Relaxed structures: Zr2BTe

One point defect at a time was put into Zr2BTe: B vacancy; Zr vacancy; Te vacancy. The perfect cell has 32 atoms. Its lattice was held, and the atoms relaxed.

Zr2BTe (P63/mmc), relaxed in r2SCAN+SOC:
{"group": "P6_3/mmc", "cell": {"a": 3.662, "c": 13.376}, "sites": [["B", "2a", 0, 0, 0], ["Te", "2d", "1/3", "2/3", 0.75], ["Zr", "4f", "1/3", "2/3", 0.0936]]}

A neutral B vacancy in Zr2BTe (P63/mmc), 32-atom cell, relaxed in r2SCAN:
{"group": "P-3m1", "cell": {"a": 7.324, "c": 13.371}, "sites": [["B", "1b", 0, 0, 0.5], ["B", "3e", 0, 0.5, 0], ["B", "3f", 0, 0.5, 0.5], ["Te", "2d", "1/3", "2/3", 0.7521], ["Te", "6i", 0.166, 0.332, 0.2488], ["Zr", "2d", "1/3", "2/3", 0.0939], ["Zr", "2d", "1/3", "2/3", 0.4065], ["Zr", "6i", 0.1663, 0.3325, 0.5933], ["Zr", "6i", 0.1736, 0.3472, 0.9063]]}

A neutral B vacancy in Zr2BTe (P63/mmc), 32-atom cell, relaxed in PBEsol:
{"group": "P-3m1", "cell": {"a": 7.214, "c": 13.279}, "sites": [["B", "1b", 0, 0, 0.5], ["B", "3e", 0, 0.5, 0], ["B", "3f", 0, 0.5, 0.5], ["Te", "2d", "1/3", "2/3", 0.7521], ["Te", "6i", 0.1661, 0.3322, 0.249], ["Zr", "2d", "1/3", "2/3", 0.0943], ["Zr", "2d", "1/3", "2/3", 0.406], ["Zr", "6i", 0.1664, 0.3328, 0.594], ["Zr", "6i", 0.1723, 0.3445, 0.9059]]}

A neutral B vacancy in Zr2BTe (P63/mmc), 32-atom cell, relaxed in r2SCAN+SOC:
{"group": "P-3m1", "cell": {"a": 7.323, "c": 13.376}, "sites": [["B", "1b", 0, 0, 0.5], ["B", "3e", 0, 0.5, 0], ["B", "3f", 0, 0.5, 0.5], ["Te", "2d", "1/3", "2/3", 0.7521], ["Te", "6i", 0.166, 0.332, 0.2488], ["Zr", "2d", "1/3", "2/3", 0.0938], ["Zr", "2d", "1/3", "2/3", 0.4065], ["Zr", "6i", 0.1662, 0.3325, 0.5933], ["Zr", "6i", 0.1736, 0.3472, 0.9063]]}

A neutral Zr vacancy in Zr2BTe (P63/mmc), 32-atom cell, relaxed in r2SCAN:
{"group": "P3m1", "cell": {"a": 7.324, "c": 13.371}, "sites": [["B", "1b", "1/3", "2/3", 0.0015], ["B", "1b", "1/3", "2/3", 0.5018], ["B", "3d", 0.3346, 0.1673, 0.0005], ["B", "3d", 0.3484, 0.1742, 0.4954], ["Te", "1a", 0, 0, 0.2519], ["Te", "1c", "2/3", "1/3", 0.7476], ["Te", "3d", 0.0037, 0.5018, 0.2501], ["Te", "3d", 0.1642, 0.3285, 0.7514], ["Zr", "1a", 0, 0, 0.9039], ["Zr", "1c", "2/3", "1/3", 0.0948], ["Zr", "1c", "2/3", "1/3", 0.403], ["Zr", "3d", 0.0048, 0.5024, 0.9046], ["Zr", "3d", 0.1636, 0.3272, 0.4103], ["Zr", "3d", 0.1667, 0.3334, 0.094], ["Zr", "3d", 0.5014, 0.0027, 0.594]]}

A neutral Zr vacancy in Zr2BTe (P63/mmc), 32-atom cell, relaxed in PBEsol:
{"group": "P3m1", "cell": {"a": 7.214, "c": 13.279}, "sites": [["B", "1b", "1/3", "2/3", 0.0013], ["B", "1b", "1/3", "2/3", 0.5018], ["B", "3d", 0.3348, 0.1674, 0.0004], ["B", "3d", 0.3454, 0.1727, 0.4966], ["Te", "1a", 0, 0, 0.2519], ["Te", "1c", "2/3", "1/3", 0.7474], ["Te", "3d", 0.0032, 0.5016, 0.2506], ["Te", "3d", 0.1636, 0.3272, 0.7503], ["Zr", "1a", 0, 0, 0.9042], ["Zr", "1c", "2/3", "1/3", 0.0953], ["Zr", "1c", "2/3", "1/3", 0.4035], ["Zr", "3d", 0.004, 0.502, 0.9044], ["Zr", "3d", 0.1644, 0.3288, 0.4087], ["Zr", "3d", 0.1667, 0.3334, 0.0945], ["Zr", "3d", 0.5006, 0.0013, 0.5947]]}

A neutral Zr vacancy in Zr2BTe (P63/mmc), 32-atom cell, relaxed in r2SCAN+SOC:
{"group": "P3m1", "cell": {"a": 7.323, "c": 13.376}, "sites": [["B", "1b", "1/3", "2/3", 0.0015], ["B", "1b", "1/3", "2/3", 0.5018], ["B", "3d", 0.3346, 0.1673, 0.0005], ["B", "3d", 0.3484, 0.1742, 0.4954], ["Te", "1a", 0, 0, 0.2519], ["Te", "1c", "2/3", "1/3", 0.7476], ["Te", "3d", 0.0036, 0.5018, 0.2501], ["Te", "3d", 0.1642, 0.3285, 0.7514], ["Zr", "1a", 0, 0, 0.9041], ["Zr", "1c", "2/3", "1/3", 0.0947], ["Zr", "1c", "2/3", "1/3", 0.403], ["Zr", "3d", 0.0047, 0.5023, 0.9047], ["Zr", "3d", 0.1637, 0.3273, 0.4103], ["Zr", "3d", 0.1667, 0.3333, 0.094], ["Zr", "3d", 0.5014, 0.0027, 0.594]]}

A neutral Te vacancy in Zr2BTe (P63/mmc), 32-atom cell, relaxed in r2SCAN:
{"group": "P-6m2", "cell": {"a": 7.324, "c": 13.371}, "sites": [["B", "2h", "1/3", "2/3", 0.2455], ["B", "6n", 0.3345, 0.1672, 0.249], ["Te", "1f", "2/3", "1/3", 0.5], ["Te", "3j", 0.001, 0.5005, 0], ["Te", "3k", 0.1668, 0.3335, 0.5], ["Zr", "2g", 0, 0, 0.3421], ["Zr", "2i", "2/3", "1/3", 0.1565], ["Zr", "6n", 0.0004, 0.5002, 0.3428], ["Zr", "6n", 0.1655, 0.3309, 0.1561]]}

A neutral Te vacancy in Zr2BTe (P63/mmc), 32-atom cell, relaxed in PBEsol:
{"group": "P-6m2", "cell": {"a": 7.214, "c": 13.279}, "sites": [["B", "2h", "1/3", "2/3", 0.2449], ["B", "6n", 0.3342, 0.1671, 0.249], ["Te", "1f", "2/3", "1/3", 0.5], ["Te", "3j", 0.0015, 0.5007, 0], ["Te", "3k", 0.1668, 0.3337, 0.5], ["Zr", "2g", 0, 0, 0.343], ["Zr", "2i", "2/3", "1/3", 0.1556], ["Zr", "6n", 0.0009, 0.5004, 0.3431], ["Zr", "6n", 0.1653, 0.3306, 0.1554]]}

A neutral Te vacancy in Zr2BTe (P63/mmc), 32-atom cell, relaxed in r2SCAN+SOC:
{"group": "P-6m2", "cell": {"a": 7.323, "c": 13.376}, "sites": [["B", "2h", "1/3", "2/3", 0.2455], ["B", "6n", 0.3344, 0.1672, 0.249], ["Te", "1f", "2/3", "1/3", 0.5], ["Te", "3j", 0.001, 0.5005, 0], ["Te", "3k", 0.1668, 0.3335, 0.5], ["Zr", "2g", 0, 0, 0.3421], ["Zr", "2i", "2/3", "1/3", 0.1565], ["Zr", "6n", 0.0004, 0.5002, 0.3428], ["Zr", "6n", 0.1655, 0.3311, 0.1562]]}
